Relaxed point defects in YAl3N4 (Cm)

Each is one defect in a periodic cell, named by the atoms that it adds and removes. Nearby atoms may have rearranged, and its site needn't be the most stable one. Unless it was free, the lattice is the bulk crystal's, which may come from another functional.

Mg in place of one Al atom (Al26MgN36Y9, charge +1), loosely relaxed in r2SCAN:
72
Lattice="0 -9.8108 0 9.134 0 5.03 -8.633 -4.9054 5.0634" pbc="T T T"
N 0.131 -8.228 1.263
N 0.128 -1.587 1.263
N 0.124 -4.906 1.384
Al 1.847 -8.195 2.024
Al 1.845 -1.617 2.024
Al 1.843 -4.906 2.09
Al -1.319 -8.166 2.453
Al -1.357 -4.906 2.484
Al -1.32 -1.645 2.454
Al 4.455 -9.812 2.619
N -1.22 -9.811 3.402
N 4.713 -4.908 3.411
N 4.572 -8.104 3.467
N -1.281 -6.549 3.511
N -1.281 -3.266 3.512
N 4.571 -1.711 3.467
N 1.262 -8.196 3.846
N 1.261 -1.615 3.846
N -4.589 -9.81 3.933
N -4.555 -6.517 4.038
N 1.3 -4.905 3.962
N -4.558 -3.294 4.038
Al 0.396 -9.811 4.396
Al 6.206 -8.059 4.4
Al 0.414 -6.582 4.421
Al 6.341 -4.907 4.428
Al 0.413 -3.23 4.423
Al 6.205 -1.754 4.399
Al -5.467 -11.443 4.488
Al -5.468 -8.178 4.489
Al -5.548 -4.907 4.493
Y 8.814 -9.812 4.948
Y -2.682 -9.812 5.019
Y 3.091 -11.489 5.098
Y -8.604 -11.428 5.057
Y -8.604 -8.196 5.056
Y 3.092 -8.13 5.098
Y 3.248 -4.905 5.077
Y -2.656 -6.398 5.286
Y -2.659 -3.408 5.284
N 0.293 -12.884 6.389
N -2.566 -11.473 6.383
N 3.382 -9.81 6.357
N 6.081 -8.185 6.436
N -2.567 -8.149 6.383
N 0.293 -6.742 6.387
N 6.08 -1.627 6.437
N -5.834 -11.436 6.491
N 0.132 -9.811 6.478
N -5.834 -8.186 6.492
N 3.439 -6.516 6.452
N -5.752 -4.907 6.515
N 6.074 -4.905 6.487
N 3.439 -3.293 6.452
Mg -0.304 -4.907 7.02
Al -0.796 -11.422 7.086
Al 5.096 -9.811 7.079
Al -0.797 -8.201 7.086
N -2.342 -4.91 7.12
Al 5.141 -6.529 7.169
Al 5.141 -3.282 7.17
Al 1.937 -13.026 7.511
Al -4.104 -11.421 7.483
Al 1.924 -9.811 7.506
Al -4.104 -8.204 7.483
Al 1.936 -6.597 7.509
N 2.054 -11.426 8.502
N 2.054 -8.196 8.5
N 1.865 -4.907 8.505
N -1.761 -4.906 8.581
N -1.398 -11.444 8.957
N -1.399 -8.178 8.958

Mg in place of one Al atom (Al26MgN36Y9, atomic moments summing to 0.7 μB), loosely relaxed in r2SCAN:
72
Lattice="0 -9.8108 0 9.134 0 5.03 -8.633 -4.9054 5.0634" pbc="T T T"
Y 0.012 -9.812 0.029
N 0.162 -8.144 1.328
N 0.154 -4.908 1.289
N 0.162 -1.668 1.327
Al 1.856 -8.155 2.102
Al 1.842 -4.905 2.074
Al 1.855 -1.654 2.101
Al -1.362 -8.127 2.378
Al -1.323 -4.907 2.414
Al -1.361 -1.684 2.379
N -1.538 -9.811 3.21
N 4.695 -8.172 3.431
N -1.199 -6.529 3.407
N 4.707 -4.904 3.421
N -1.198 -3.284 3.405
N 4.696 -1.635 3.427
N 1.347 -8.073 3.92
N 1.283 -4.904 3.931
N 1.347 -1.734 3.921
N -4.735 -9.81 3.97
N -4.586 -6.511 3.975
N -4.582 -3.3 3.975
Mg 0.308 -9.81 4.365
Al 6.311 -8.167 4.447
Al 0.425 -6.534 4.425
Al 6.314 -4.905 4.449
Al 0.426 -3.275 4.425
Al 6.311 -1.643 4.444
Al -5.504 -4.905 4.494
Al -5.465 -11.552 4.604
Al -5.469 -8.07 4.604
Y -2.749 -9.809 5.032
Y -2.656 -6.503 5.035
Y 3.201 -4.909 5.022
Y -2.652 -3.302 5.035
Y 3.218 -11.432 5.063
Y 3.215 -8.197 5.065
N -2.638 -11.468 6.367
N -0.373 -9.808 6.425
N 3.596 -9.816 6.382
N -2.638 -8.148 6.365
N 6.056 -8.101 6.434
N 3.366 -6.532 6.385
N -2.556 -4.902 6.422
N 3.367 -3.285 6.385
N 6.057 -1.711 6.432
N -5.805 -11.447 6.537
N -5.805 -8.174 6.537
N 0.102 -6.548 6.525
N -5.82 -4.905 6.516
N 6.037 -4.906 6.482
N 0.102 -3.262 6.525
Al -0.94 -11.483 7.141
Al 5.34 -9.812 7.096
Al -0.942 -8.134 7.141
Al 5.075 -6.525 7.108
Al 5.076 -3.287 7.108
Al -0.853 -4.904 7.165
Al -4.076 -11.451 7.519
Al -4.076 -8.168 7.519
Al 1.897 -6.537 7.497
Al -4.059 -4.903 7.508
Al 1.897 -3.274 7.495
Al 2.717 -9.812 7.931
N 2.116 -11.476 8.522
N 2.112 -8.149 8.521
N 2.01 -4.905 8.493
N -1.441 -11.448 8.994
N -1.442 -8.172 8.993
N -1.42 -4.904 9.026
Y 0.514 -11.448 10.036
Y 0.512 -8.178 10.037

Mg in place of one Al atom (Al26MgN36Y9, charge -1), loosely relaxed in r2SCAN:
72
Lattice="0 -9.8108 0 9.134 0 5.03 -8.633 -4.9054 5.0634" pbc="T T T"
Y 0.031 -0.004 0.017
N 0.11 -8.154 1.339
N 0.109 -1.664 1.34
N 0.152 -4.909 1.354
Al 1.828 -8.189 2.06
Al 1.859 -4.907 2.083
Al 1.827 -1.628 2.06
Al -1.347 -8.17 2.458
Al -1.332 -4.908 2.458
Al -1.348 -1.646 2.459
N -1.212 -9.813 3.439
N -1.206 -6.539 3.444
N 4.736 -4.905 3.411
N -1.206 -3.277 3.444
N 4.722 -8.051 3.52
N 4.723 -1.766 3.523
N 1.276 -8.179 3.933
N 1.276 -1.634 3.932
N -4.63 -9.811 3.973
N -4.646 -6.536 3.963
N 1.304 -4.907 3.957
N -4.647 -3.28 3.965
Al 6.344 -4.908 4.44
Al -5.514 -11.451 4.478
Al 0.401 -9.812 4.455
Al -5.518 -8.174 4.476
Al 6.331 -8.159 4.465
Al 0.406 -6.542 4.468
Al -5.554 -4.908 4.479
Al 0.405 -3.273 4.468
Al 6.333 -1.651 4.466
Y 3.199 -8.175 5.037
Y 3.245 -4.91 5.029
Y 3.193 -1.641 5.041
Y -8.611 -11.438 5.057
Y -2.699 -9.815 5.054
Y -8.611 -8.19 5.057
Y -2.714 -6.535 5.054
Y -2.711 -3.277 5.053
N -2.445 -4.909 6.315
N -2.545 -11.442 6.4
N 3.378 -9.813 6.389
N -2.546 -8.182 6.397
N 3.366 -6.535 6.382
N -5.983 -4.908 6.415
N 3.369 -3.284 6.383
N -5.818 -11.449 6.514
N 0.122 -9.81 6.503
N -5.818 -8.178 6.512
N 6.036 -8.175 6.526
N 0.14 -6.558 6.508
N 6.034 -4.908 6.495
N 0.143 -3.256 6.507
N 6.034 -1.642 6.526
Al -0.84 -11.45 7.134
Al 5.073 -9.813 7.131
Al -0.843 -8.173 7.135
Al 5.062 -6.544 7.128
Al -0.821 -4.906 7.133
Al 5.063 -3.274 7.131
Al -4.026 -11.439 7.521
Al 1.893 -9.814 7.488
Al -4.027 -8.184 7.518
Al 1.886 -6.542 7.482
Mg -4.041 -4.909 7.525
Al 1.888 -3.272 7.483
N 1.983 -4.907 8.449
N 2.016 -11.447 8.474
N 2.013 -8.179 8.47
N -1.384 -11.434 9.005
N -1.388 -8.187 9.006
N -1.411 -4.904 9.015

Mg in place of one Al atom (Al26MgN36Y9, charge +3, atomic moments summing to 1.4 μB), loosely relaxed in r2SCAN:
72
Lattice="0 -9.8108 0 9.134 0 5.03 -8.633 -4.9054 5.0634" pbc="T T T"
Y 0.032 -9.814 0.173
N 0.098 -4.95 1.346
N 0.106 -8.086 1.377
N 0.126 -1.726 1.383
Al 1.788 -8.1 2.108
Al 1.799 -4.927 2.087
Al 1.81 -1.742 2.099
Al -1.383 -4.983 2.45
Al -1.415 -1.645 2.401
Al -1.388 -8.176 2.459
Al 4.194 -9.781 2.607
N 4.722 -8.186 3.302
N 4.713 -1.549 3.341
N -1.198 -9.846 3.383
N -1.416 -3.29 3.372
N 4.644 -4.862 3.458
N -1.316 -6.603 3.563
N 1.334 -8.228 3.948
N 1.179 -4.935 3.944
N -4.86 -3.338 3.936
N -4.614 -9.838 3.964
N 1.261 -1.713 3.956
N 7.255 -9.827 4.074
N -4.503 -6.57 4.088
Al 0.279 -3.301 4.196
Al 0.405 -9.859 4.437
Al 6.334 -8.227 4.433
Al 6.342 -1.612 4.444
Al -5.487 -8.205 4.528
Al 0.39 -6.639 4.489
Al -5.552 -5.08 4.545
Al 6.266 -4.904 4.466
Al -5.565 -11.333 4.599
Y -2.914 -12.911 4.976
Y -2.682 -9.58 4.963
Y 3.205 -1.72 5.039
Y 3.272 -8.188 5.067
Y 3.112 -4.97 5.063
Y -2.578 -6.212 5.317
N -1.349 -4.254 6.154
N -0.498 -3.259 6.155
N -2.712 -11.273 6.282
N 3.331 -9.873 6.35
N -2.537 -7.995 6.408
N 3.448 -6.578 6.436
N 3.471 -3.344 6.355
N 0.072 -9.871 6.508
N -5.822 -8.212 6.537
N 6.006 -8.209 6.491
N 0.303 -6.781 6.459
N 6.066 -4.977 6.484
N -5.912 -4.929 6.499
N 5.999 -1.66 6.46
N -5.846 -11.432 6.551
Al 5.197 -3.338 7.014
Al -1.077 -11.27 7.12
Al 5.04 -9.849 7.107
Al -0.818 -8.198 7.138
Al 5.134 -6.578 7.18
Al -4.111 -11.362 7.489
Al 1.875 -9.872 7.49
Al -4.06 -8.163 7.489
Al 1.975 -6.721 7.492
Mg -0.141 -5.1 7.517
Al 2.621 -3.309 7.927
N 2.035 -11.47 8.523
N 2.056 -8.27 8.526
N 1.929 -5.004 8.47
N -1.525 -11.455 8.939
N -1.457 -8.19 8.994
Y 0.42 -11.45 10.024
Y 0.482 -8.216 10.076

Mg in place of one Al atom (Al26MgN36Y9, charge +2, atomic moments summing to 0.7 μB), loosely relaxed in r2SCAN:
72
Lattice="0 -9.8108 0 9.134 0 5.03 -8.633 -4.9054 5.0634" pbc="T T T"
N 0.126 -8.229 1.257
N 0.125 -1.582 1.257
N 0.126 -4.907 1.384
Al 1.837 -8.188 2.02
Al 1.837 -1.622 2.019
Al 1.843 -4.907 2.092
Al -1.315 -8.169 2.457
Al -1.359 -4.906 2.472
Al -1.318 -1.64 2.454
Al 4.388 -9.809 2.657
N -1.235 -9.811 3.404
N 4.723 -4.907 3.402
N 4.585 -8.113 3.474
N -1.291 -6.547 3.508
N -1.29 -3.261 3.505
N 4.59 -1.699 3.466
N 1.252 -8.196 3.837
N 1.256 -1.612 3.838
N -4.581 -9.81 3.938
N -4.554 -6.517 4.034
N 1.297 -4.904 3.965
N -4.558 -3.293 4.032
Al 0.387 -9.811 4.388
Al 0.412 -6.581 4.413
Al 6.342 -4.908 4.432
Al 0.414 -3.228 4.414
Al -5.467 -11.438 4.488
Al -5.467 -8.184 4.489
Al 6.171 -7.994 4.468
Al -5.553 -4.907 4.488
Al 6.174 -1.821 4.465
Y -2.679 -9.815 5.034
Y 8.811 -9.811 4.958
Y 3.075 -11.493 5.098
Y -8.597 -11.426 5.058
Y -8.594 -8.195 5.059
Y 3.068 -8.128 5.102
Y 3.249 -4.907 5.072
Y -2.665 -6.402 5.243
Y -2.666 -3.414 5.236
N 0.296 -12.879 6.38
N -2.565 -11.513 6.378
N 3.378 -9.812 6.352
N 6.078 -8.185 6.439
N -2.564 -8.118 6.378
N 0.297 -6.749 6.38
N 3.443 -6.517 6.445
N 3.442 -3.293 6.443
N 6.078 -1.625 6.437
N -5.832 -11.439 6.493
N 0.123 -9.813 6.475
N -5.832 -8.184 6.492
N -5.751 -4.905 6.513
N 6.073 -4.905 6.481
Mg -0.2 -4.909 7.015
Al -0.794 -11.428 7.079
Al 5.086 -9.809 7.089
Al -0.792 -8.2 7.08
Al 5.137 -6.523 7.169
N -2.309 -4.906 7.237
Al 5.136 -3.289 7.169
Al 1.95 -13.018 7.513
Al -4.106 -11.423 7.476
Al 1.921 -9.812 7.506
Al -4.105 -8.203 7.474
Al 1.95 -6.603 7.514
N 2.057 -11.424 8.5
N 2.057 -8.2 8.499
N -1.712 -4.899 8.515
N 1.857 -4.907 8.498
N -1.398 -11.451 8.959
N -1.396 -8.174 8.959
